Relaxed surfaces of PtIn2 (Fm-3m)

Miller indices refer to the conventional cell with roughly a = 6.4 Å. A slab's termination, or an adsorbate's site, needn't be the most stable one. Unless it was free, the lattice is the bulk crystal's, which may come from another functional.

A (111) slab (8 In and 4 Pt atoms), relaxed in r2SCAN:
12
Lattice="4.5284 0 0 -2.2642 3.9217 0 0 0 27.281" pbc="T T F"
In 2.264 1.307 7.204
Pt 0 0 8.101
In 0 2.614 9.004
In 0 0 10.846
Pt 0 2.614 11.786
In 2.264 1.307 12.721
In 0 2.614 14.56
Pt 2.264 1.307 15.495
In 0 0 16.435
In 2.264 1.307 18.277
Pt 0 0 19.18
In 0 2.614 20.077

A (110) slab (14 In and 7 Pt atoms), relaxed in r2SCAN:
21
Lattice="4.5284 0 0 0 6.4041 0 0 0 27.9252" pbc="T T F"
In 2.264 1.579 7.114
In 2.264 4.825 7.114
Pt 0 0 7.28
In 0 1.61 9.449
Pt 2.264 3.202 9.406
In 0 4.794 9.449
Pt 0 0 11.697
In 2.264 1.606 11.698
In 2.264 4.798 11.698
In 0 1.6 13.963
Pt 2.264 3.202 13.963
In 0 4.804 13.963
Pt 0 0 16.228
In 2.264 1.606 16.228
In 2.264 4.798 16.228
In 0 1.61 18.477
Pt 2.264 3.202 18.519
In 0 4.794 18.477
Pt 0 0 20.645
In 2.264 1.579 20.811
In 2.264 4.825 20.811

A (331) slab (20 In and 10 Pt atoms), relaxed in r2SCAN:
30
Lattice="4.5284 0 0 2.2642 9.8694 0 0 0 28.2975" pbc="T T F"
In 2.261 1.528 7.26
Pt 4.528 0.014 7.685
In 4.53 8.295 7.83
In 4.524 5.161 8.555
Pt 2.262 3.641 9.027
In 4.529 2.112 9.422
In 2.263 8.813 10.149
Pt 4.528 7.261 10.446
In 2.266 5.705 10.835
In 2.264 2.599 11.587
Pt 4.528 1.032 11.96
In 4.53 9.342 12.311
In 4.529 6.235 13.037
Pt 2.264 4.68 13.416
In 4.53 3.119 13.772
In 6.791 9.867 14.525
Pt 4.528 8.306 14.882
In 2.264 6.751 15.261
In 2.263 3.644 15.986
Pt 4.528 2.085 16.338
In 2.265 0.518 16.71
In 4.526 7.282 17.463
Pt 2.264 5.725 17.851
In 4.529 4.173 18.149
In 4.528 1.004 18.876
Pt 4.53 9.345 19.271
In 2.268 7.825 19.743
In 2.263 4.691 20.468
Pt 4.529 3.103 20.612
In 2.267 1.588 21.037

A (211) slab (20 In and 10 Pt atoms), relaxed in r2SCAN:
30
Lattice="4.5284 0 0 0 11.0923 0 0 0 26.1051" pbc="T T F"
In 0 2.672 7.216
In 0 8.345 7.317
Pt 0 0.01 7.371
In 2.264 4.704 8.325
Pt 2.264 7.433 8.506
In 2.264 10.238 8.462
Pt 0 3.737 9.762
In 0 6.464 9.813
In 0 0.947 9.905
In 2.264 2.819 11.035
In 2.264 8.327 11.104
Pt 2.264 11.09 11.109
In 0 4.621 12.41
Pt 0 7.396 12.427
In 0 10.152 12.406
In 2.264 0.941 13.699
Pt 2.264 3.697 13.678
In 2.264 6.472 13.695
Pt 0 0.002 14.997
In 0 2.765 15.001
In 0 8.273 15.07
In 2.264 10.146 16.2
In 2.264 4.628 16.292
Pt 2.264 7.355 16.343
In 0 0.855 17.643
Pt 0 3.659 17.599
In 0 6.389 17.78
Pt 2.264 11.082 18.735
In 2.264 2.748 18.788
In 2.264 8.421 18.889
